Relaxed structures: amorphous Ge39Ba37Si24 oxide

A learned potential made each cell by melting and quenching, and DFT then relaxed it at 0 K.

A cell of the glass, with its volume free (Ba14Ge15O62Si9), relaxed in r2SCAN+rVV10:
100
Lattice="11.7469 0 0 0 11.7469 0 0 0 11.7469" pbc="T T T"
O 2.335 6.619 0.111
O 2.943 3.976 0.215
O 2.322 0.798 0.355
O 8.105 1.84 0.468
O 9.662 10.721 0.525
Ge 1.633 11.013 0.505
Si 9.595 2.53 0.573
Ge 9.45 8.919 0.622
Si 3.068 5.393 0.933
O 8.701 6.297 0.889
O 4.699 5.676 1.098
O 2.565 9.657 1.111
O 10.57 1.376 1.212
O 5.434 1.862 1.24
Si 10.522 11.554 1.624
O 9.548 3.708 1.728
O 0.267 10.983 1.653
Ge 6.981 1.601 1.871
O 6.879 4.197 1.892
O 0.601 3.565 2.037
Ge 8.448 5.059 2.039
O 7.216 11.528 2.153
O 9.784 8.626 2.329
O 2.417 5.629 2.418
Ba 3.136 1.976 2.521
O 11.312 6.155 2.522
Ge 5.429 4.968 2.592
Si 2.374 9.278 2.701
Ge 0.861 4.96 2.988
O 1.002 8.448 2.994
Ge 11.129 7.805 3.108
O 9.915 11.543 3.147
O 3.617 8.446 3.213
O 7.925 1.862 3.407
O 6.007 6.458 3.375
Ba 5.86 9.523 3.434
O 2.319 10.738 3.459
Ge 8.231 0.065 3.644
O 4.422 4.083 3.631
O 8.637 5.447 3.758
Ba 10.826 2.467 3.925
O 4.635 0.582 4.321
O 1.314 1.243 4.476
Ge 7.374 6.437 4.543
O 0.949 4.777 4.712
Ba 3.225 6.528 4.814
O 10.767 7.869 4.81
O 7.616 8.092 4.797
Si 1.607 11.441 4.754
O 7.648 11.16 5.079
O 0.303 10.57 5.151
Si 4.383 11.553 5.678
O 6.786 5.501 5.908
Ge 11.563 9.047 5.879
O 4.948 10.069 5.872
O 2.709 11.399 6.001
O 9.916 1.699 6.095
Ba 2.663 2.602 6.51
O 1.102 8.178 6.627
Ba 7.435 1.693 6.756
O 10.176 9.575 6.834
O 4.827 0.788 6.957
O 4.583 7.435 6.964
Ba 7.127 9.138 7.025
O 2.901 5.13 7.15
Ba 0.097 5.549 7.295
Si 7.062 5.427 7.533
Ge 10.693 1.724 7.636
O 8.078 4.175 7.695
O 0.373 2.714 7.753
Ge 4.213 6.007 7.859
Ba 3.114 9.394 7.916
O 11.128 0.054 8.146
Si 10.072 10.552 8.148
O 5.588 4.919 8.187
O 7.436 6.806 8.242
O 8.543 10.981 8.343
Si 4.77 0.728 8.66
O 9.359 2.182 8.751
O 3.52 1.708 9.022
O 6.17 1.431 9.125
O 4.807 10.93 9.127
O 10.202 5.13 9.175
Ge 9.013 3.876 9.308
O 10.498 9.521 9.363
O 3.826 6.663 9.513
O 1.24 7.948 9.622
O 1.27 5.13 9.663
Ge 2.179 6.49 10.123
Ba 1.331 2.477 10.375
O 7.719 4.223 10.43
Ge 0.083 9.068 10.353
Ba 7.394 11.37 10.593
Ba 5.333 3.246 10.721
O 1.012 10.512 10.662
Ba 6.868 6.641 10.798
O 10.271 3.075 10.997
Ba 11.071 5.481 11.584
O 7.944 8.816 11.572
O 10.982 8.243 11.668

A cell of the glass, with its volume free (Ba14Ge15O62Si9), relaxed in r2SCAN+rVV10:
100
Lattice="11.6004 0 0 0 11.6004 0 0 0 11.6004" pbc="T T T"
Ba 9.852 1.01 0.033
Ba 9.456 7.197 0.035
Ge 3.669 7.238 0.165
O 2.702 3.744 0.452
O 2.787 10.513 0.472
O 7.222 0.165 0.601
O 0.396 8.887 0.586
Ge 1.06 10.551 0.609
O 9.342 9.873 0.728
O 4.388 5.8 0.791
O 0.146 6.334 1.058
Ba 3.654 1.406 1.157
Si 3.588 4.526 1.531
Si 0.935 7.657 1.511
O 2.583 7.721 1.451
O 10.323 3.109 1.585
O 0.56 0.009 1.943
O 7.599 5.471 1.946
O 4.847 3.649 2.003
Si 7.161 0.44 2.21
Ba 4.538 9.639 2.44
Ge 8.881 9.638 2.355
O 8.414 1.476 2.479
O 8.568 7.896 2.55
O 5.775 0.974 2.739
O 2.57 5.04 2.756
Si 9.761 2.422 2.924
O 7.453 10.56 2.865
O 1.895 2.339 3.024
Ge 7.22 6.784 3.002
O 0.502 7.988 3.052
O 5.657 7.428 3.218
Ge 0.98 0.86 3.461
O 10.83 1.407 3.6
Ba 10.593 5.604 3.61
O 10.068 9.986 3.611
O 2.721 11.531 3.601
Ba 6.597 3.386 3.857
Ge 2.059 3.849 3.977
O 9.225 3.426 4.054
O 2.956 8.651 4.399
Ge 1.383 8.066 4.595
O 7.805 6.24 4.68
O 0.599 3.986 4.845
O 3.606 3.865 4.888
O 5.066 10.426 4.95
Ge 3.709 11.462 5.068
O 0.862 0.707 5.261
Ge 10.115 9.53 5.279
O 0.911 6.667 5.414
O 7.316 8.759 5.469
O 0.371 9.482 5.478
O 4.321 1.442 5.641
O 9.756 7.794 5.641
Ba 4.851 7.754 5.728
Si 8.126 7.438 5.763
Si 4.124 2.973 6.131
Ba 10.435 2.299 6.273
Ge 1.077 10.955 6.338
O 7.696 2.026 6.434
O 9.575 10.651 6.437
O 5.605 3.623 6.522
O 2.824 10.789 6.482
Ba 6.963 11.112 6.576
O 7.75 6.869 7.268
O 3.106 3.119 7.381
Si 6.735 2.773 7.454
Ba 11.343 6.386 7.643
O 9.814 4.394 7.653
O 3.553 6.068 7.765
O 0.449 11.358 7.852
O 5.659 1.696 8.174
O 1.598 8.337 8.19
Ge 3.01 4.507 8.497
O 7.053 9.173 8.524
O 7.471 3.6 8.652
Ge 2.957 7.464 8.71
Si 7.851 7.713 8.674
O 4.387 8.555 8.678
Si 9.129 3.931 9.041
O 1.401 4.744 8.978
O 9.389 7.898 9.079
Ba 10.093 10.378 9.062
Ba 2.58 10.773 9.336
O 8.055 0.263 9.542
Ge 4.603 2.256 9.506
O 4.44 4.039 9.497
O 9.902 2.654 9.674
Ge 5.738 8.822 9.837
O 3.174 1.479 9.944
O 6.836 7.251 9.929
O 9.023 5.082 10.202
O 5.499 10.6 10.217
O 2.714 6.881 10.36
Ge 6.678 0.297 10.53
O 5.795 1.857 10.809
O 0.327 11.254 10.797
Ba 0.339 4.045 11.253
Ba 6.584 4.593 11.291
O 4.965 8.38 11.463

A cell of the glass, with its volume free (Ba14Ge15O62Si9), relaxed in r2SCAN+rVV10:
100
Lattice="11.709 0 0 0 11.709 0 0 0 11.709" pbc="T T T"
O 5.12 5.354 0.003
O 11.458 2.147 0.094
O 7.975 6.951 0.209
Ba 6.16 2.955 0.291
O 1.035 8.889 0.327
Si 8.582 10.599 0.565
O 4.268 9.455 0.747
Ge 2.002 7.569 0.838
O 4.798 0.526 0.866
O 8.468 4.244 0.941
O 2.643 2.104 1.16
O 0.936 6.233 1.312
Ba 10.412 8.071 1.406
O 7.329 9.89 1.432
Si 11.474 2.428 1.648
Ba 5.768 7.339 1.615
O 9.733 10.954 1.619
Ge 4.255 10.797 1.783
O 0.717 3.708 2.003
Si 9.335 4.109 2.35
O 10.379 5.322 2.256
O 3.046 7.682 2.282
O 10.013 2.627 2.365
O 0.406 1.119 2.481
Ge 2.149 1.347 2.65
O 5.834 3.805 2.771
O 2.912 11.465 2.825
Ge 0.434 5.299 2.932
Ge 7.061 10.737 2.975
O 5.292 10.526 3.228
O 7.438 0.651 3.32
O 11.553 9.631 3.446
O 2.144 5.532 3.632
O 8.51 4.239 3.733
Si 2.93 6.921 3.721
O 11.452 6.864 3.808
O 2.581 2.393 3.983
Ge 6.765 4.454 4.041
Ba 10.116 0.143 4.136
O 7.859 9.625 4.11
O 4.455 6.8 4.19
O 6.902 6.238 4.357
Ge 0.409 8.37 4.411
O 0.053 4.257 4.466
Ba 5.312 1.643 4.573
O 2.158 7.999 4.742
Ge 1.339 3.207 5.065
O 0.455 1.697 5.509
O 6.389 3.723 5.557
Ge 5.677 6.831 5.554
O 5.872 8.591 5.572
Ba 9.405 6.534 5.671
Si 7.292 9.445 5.651
Ba 3.583 10.099 5.829
O 0.727 10.837 6.032
O 11.479 8.273 6.091
O 6.739 10.897 6.14
O 2.204 3.859 6.38
O 8.428 8.766 6.501
Si 1.132 0.662 6.586
O 2.716 0.738 6.659
O 9.537 0.738 6.811
O 4.469 6.278 6.802
O 6.873 6.493 7.08
Ge 0.286 9.548 7.218
O 5.949 1.312 7.265
Ba 1.657 6.113 7.37
Ba 7.885 3.178 7.593
Si 6.183 11.473 7.612
Si 10.414 0.216 8.011
O 0.285 0.765 8.002
Si 5.612 5.968 8.009
O 1.729 8.991 7.966
O 4.906 10.577 7.999
Ba 3.898 2.767 8.055
O 10.667 10.248 8.15
O 10.144 6.823 8.175
O 5.784 4.494 8.542
O 7.34 11.161 8.784
O 0.01 4.572 8.89
Ba 8.236 8.442 9.081
Ge 10.394 5.557 9.322
O 5.221 6.985 9.287
O 3.066 5.135 9.356
O 9.812 0.584 9.5
O 8.698 4.925 9.746
O 7.363 2.179 9.793
Ge 8.071 0.646 9.898
Ba 3.482 9.524 9.906
Ge 4.191 5.936 10.402
O 3.936 2.452 10.563
O 2.458 11.615 10.943
Ba 1.355 4.138 11.146
O 10.521 6.001 11.098
O 9.195 9.638 11.142
O 3.062 7.149 11.178
Ge 8.796 5.534 11.445
Ba 11.639 11.271 11.367
O 7.876 0.201 11.577
Ge 3.423 1.17 11.558

A cell of the glass, with its volume free (Ba14Ge14O60Si9), relaxed in r2SCAN+rVV10:
97
Lattice="11.5491 0 0 0 11.5491 0 0 0 11.5491" pbc="T T T"
O 10.347 2.895 0.13
Ge 11.491 8.322 0.148
O 11.034 6.628 0.481
Ge 7.349 10.217 0.713
O 3.973 0.189 0.793
Ge 5.409 1.196 0.776
O 6.193 6.304 0.983
Ge 5.181 7.67 1.088
O 5.965 9.262 1.26
O 11.142 9.413 1.392
O 1.477 0.452 1.512
O 8.225 2.329 1.536
Si 9.621 3.278 1.516
Ba 10.418 0.305 1.691
O 9.237 4.865 1.68
Ge 10.339 6.202 2.035
Si 2.868 11.365 1.996
O 2.883 9.748 2.104
O 8.36 10.361 2.054
O 5.927 1.566 2.403
O 4.212 7.361 2.507
O 10.372 2.786 2.841
Si 7.399 2.078 2.98
O 0.102 5.412 2.991
Ba 5.038 4.784 3.079
O 9.584 7.274 3.131
O 1.688 7.485 3.192
O 3.424 0.491 3.373
Ge 3.175 8.569 3.398
Ba 1.247 2.8 3.459
O 7.207 3.417 3.785
Ba 7.258 8.47 3.788
O 8.134 0.934 3.916
Ba 11.381 9.226 3.929
Si 1.252 6.122 3.972
O 2.441 5.076 4.157
O 4.68 8.856 4.471
Ba 9.272 4.728 4.641
O 6.815 6.092 4.681
O 0.966 0.224 4.796
O 2.319 9.382 4.812
Ge 2.674 0.51 5.001
O 0.493 6.529 5.378
O 8.873 10.34 5.425
O 2.954 2.155 5.502
Ge 8.53 0.57 5.628
O 0.06 3.528 5.704
O 5.02 4.411 5.735
O 10.155 1.105 6.041
Si 6.225 5.421 6.021
Ge 3.829 9.364 5.963
O 3.582 11.141 6.247
O 10.432 8.358 6.273
O 7.598 8.213 6.634
Ba 2.577 4.562 6.763
O 7.421 4.57 6.822
Ge 9.01 9.189 6.793
O 7.404 0.887 6.857
Ba 5.184 2.016 6.884
Ge 10.998 2.465 6.903
O 3.098 8.017 6.9
O 9.62 6.121 7.123
O 5.663 6.57 7.068
Ge 11.355 6.766 7.069
O 5.311 9.346 7.064
Ba 0.453 10.78 7.125
Si 6.201 8.046 7.509
O 9.64 3.231 7.807
O 0.681 8.133 7.894
Ge 8.799 4.8 7.95
O 0.499 5.482 8.046
O 0.415 1.674 8.117
O 9.285 10.148 8.244
Si 2.256 8.288 8.269
O 2.438 9.805 8.803
O 4.473 3.67 8.942
O 6.37 8.049 9.077
O 2.794 7.113 9.272
O 4.21 1.058 9.388
O 8.233 4.714 9.561
Ba 4.96 10.155 9.681
Ba 8.525 2.036 9.973
Si 4.026 2.548 10.018
Ba 5.837 5.66 9.988
Ge 9.51 9.974 10.012
O 10.621 8.643 10.186
Ba 1.551 0.444 10.349
Ba 0.669 4.509 10.416
O 2.534 2.719 10.607
O 10.12 11.499 10.555
O 7.948 9.579 10.732
Si 2.756 7.196 10.922
O 4.197 7.969 11.203
O 5.172 2.625 11.33
O 1.624 8.318 11.267
O 6.646 0.186 11.533
O 2.652 5.761 11.545

A cell of the glass, with its volume free (Ba14Ge15O62Si9), relaxed in r2SCAN+rVV10:
100
Lattice="11.7772 0 0 0 11.7772 0 0 0 11.7772" pbc="T T T"
O 1.946 7.253 0.067
O 2.622 11.274 0.064
Ge 2.481 5.516 0.152
Ba 8.809 8.833 0.229
O 7.219 1.807 0.37
Ge 3.961 0.58 0.481
O 0.861 5.069 0.727
Ge 0.346 7.025 0.896
O 6.419 7.871 0.922
O 11.668 8.803 1.11
O 5.326 11.354 1.113
Ba 0.904 2.455 1.161
O 3.842 5.416 1.18
Ba 3.995 8.671 1.224
O 10.176 1.698 1.464
O 3.45 1.799 1.56
Ba 8.859 3.916 1.648
O 9.008 11.002 1.579
O 6.5 5.084 1.913
O 8.841 6.679 1.905
Ge 7.088 6.724 2.044
O 11.683 11.504 1.951
Si 10.114 0.244 2.121
Ge 0.533 9.878 2.35
O 0.36 6.773 2.636
O 2.188 10.025 2.704
O 1.854 3.934 3.175
Ge 0.671 5.162 3.39
Ba 4.419 4.21 3.461
O 10.831 4.501 3.501
O 4.959 9.196 3.587
Ba 7.036 10.947 3.637
O 7.032 7.54 3.701
O 9.833 0.335 3.765
O 11.277 9.507 3.798
Ba 3.398 0.266 4.049
O 6.002 1.458 4.078
O 8.032 3.305 4.153
Ba 9.747 7.204 4.237
Si 5.548 7.914 4.366
O 4.763 6.539 4.566
Ge 10.354 10.688 4.714
O 1.119 6.026 4.905
Si 6.941 2.443 4.976
Ba 10.294 2.771 5.273
O 9.034 9.829 5.381
O 11.438 11.644 5.758
O 8.014 1.45 5.914
O 3.032 2.154 5.883
O 5.924 8.542 5.9
O 6.011 3.265 6.022
O 4.575 11.213 6.082
Si 0.697 5.632 6.39
O 10.855 5.914 6.471
O 0.783 3.975 6.569
O 8.213 6.707 6.725
Ge 4.758 9.639 6.676
Ge 2.332 3.226 6.992
Ba 5.731 5.622 6.957
O 3.114 8.958 7.05
Si 11.148 11.625 7.349
Si 8.044 0.727 7.366
Ge 9.415 5.764 7.489
O 1.579 6.41 7.468
O 6.945 11.377 7.47
O 9.564 0.124 7.628
O 9.104 4.034 7.618
O 3.349 4.533 7.656
Ba 4.91 1.356 7.861
Ba 8.03 9.161 7.928
O 11.596 10.207 7.942
O 0.152 1.098 7.982
O 5.24 9.207 8.401
O 7.793 1.795 8.587
O 2.214 2.509 8.609
Ge 3.589 8.538 8.701
Ge 2.415 5.56 8.869
Ge 8.136 3.514 9.083
O 6.606 4.317 9.126
O 9.741 6.439 9.078
O 3.669 6.862 9.112
O 2.3 0.071 9.23
Si 1.243 1.363 9.188
O 0.268 8.044 9.295
Si 11.391 9.516 9.423
O 0.718 5.278 9.579
Ge 11.329 6.534 9.841
O 9.859 9.613 9.799
O 3.008 9.424 10.092
O 3.05 4.76 10.416
Si 2.105 10.734 10.399
O 9.065 3.439 10.514
O 0.533 10.377 10.473
O 0.518 1.594 10.562
Ba 9.606 0.875 10.713
O 4.906 1.043 10.806
O 7.407 10.974 10.752
Ba 5.528 3.947 11.48
O 10.798 6.771 11.498
Ge 6.497 0.342 11.618

A cell of the glass, with its volume free (Ba14Ge15O62Si9), relaxed in r2SCAN+rVV10:
100
Lattice="11.8088 0 0 0 11.8088 0 0 0 11.8088" pbc="T T T"
O 3.239 3.182 0.323
Ba 8.224 3.79 0.369
O 0.727 7.59 0.438
O 2.857 8.971 0.489
O 10.673 4.842 0.629
Si 1.177 9.119 0.627
O 9.648 8.764 0.687
O 3.931 11.459 0.738
Ge 11.378 3.286 0.889
Ba 10.475 11.396 1.168
Si 3.857 9.98 1.284
O 5.376 9.358 1.386
O 5.806 3.238 1.467
O 10.301 2.216 1.732
O 1.067 3.544 1.832
Si 2.696 3.646 1.818
O 3.145 5.165 2.049
O 7.361 7.894 2.09
Ge 9.088 8.275 2.212
O 0.829 9.531 2.249
Ba 5.524 0.811 2.292
Si 6.039 8.627 2.706
O 1.591 0.255 2.802
O 8.104 4.596 2.816
Ba 0.623 6.236 2.768
O 9.806 6.818 2.843
O 3.29 9.991 2.833
O 8.129 0.251 2.885
O 3.294 2.609 2.919
Si 1.747 10.473 3.259
O 9.339 9.564 3.428
Ba 5.426 5.175 3.451
O 5.082 7.667 3.501
Si 9.131 5.524 3.626
O 6.503 9.887 3.696
Ge 8.072 10.691 3.932
Ge 2.558 1.321 3.953
Ba 9.004 2.383 4.14
O 10.41 4.743 4.203
O 4.015 0.515 4.422
O 2.022 5.334 4.751
O 8.133 6.127 4.791
O 1.574 10.307 4.819
O 1.496 1.97 5.132
Ba 4.233 9.771 5.361
O 8.04 11.172 5.619
O 10.274 1.176 6.033
Ba 0.044 3.784 6.081
Ge 2.694 5.954 6.176
O 4.502 6.059 6.172
O 9.704 7.928 6.274
Ge 8.412 6.763 6.38
O 2.2 7.649 6.383
O 6.815 7.438 6.635
O 8.056 3.185 6.669
Ge 9.244 0.008 6.761
Ba 0.846 0.209 6.882
O 10.386 10.492 7.13
Si 5.454 6.841 7.268
O 4.917 11.282 7.347
O 1.965 5.026 7.468
O 8.821 5.613 7.612
O 2.499 10.044 7.631
Ge 10.203 8.85 7.712
O 4.701 8.189 7.776
Si 8.584 3.991 7.931
Ge 1.764 8.453 7.869
O 8.303 0.351 8.228
O 0.06 8.363 8.179
Ba 5.416 2.038 8.253
Si 3.697 11.053 8.324
O 5.709 5.786 8.445
O 10.131 3.659 8.46
O 0.768 2.785 8.587
O 2.922 0.589 8.661
Ge 1.938 4.104 9.049
O 10.952 0.726 9.107
O 9.238 8.488 9.052
O 7.486 3.942 9.187
O 2.538 7.863 9.343
O 3.519 3.54 9.353
Ge 4.221 8.492 9.476
Ge 11.035 2.502 9.559
Ge 9.254 0.503 9.744
O 4.147 10.224 9.693
Ge 6.664 5.411 9.87
O 1.129 5.183 10.125
O 9.366 2.141 10.428
Ba 10.779 6.691 10.553
O 5.176 7.637 10.576
O 7.905 6.251 10.7
O 5.484 1.812 10.801
Ba 7.52 8.938 10.897
Ba 2.234 0.786 11.04
O 8.829 11.2 10.95
O 5.52 4.793 11.084
O 0.11 2.522 11.162
Ba 3.068 6.203 11.466
O 0.672 10.367 11.584
Ge 5.003 3.177 11.699
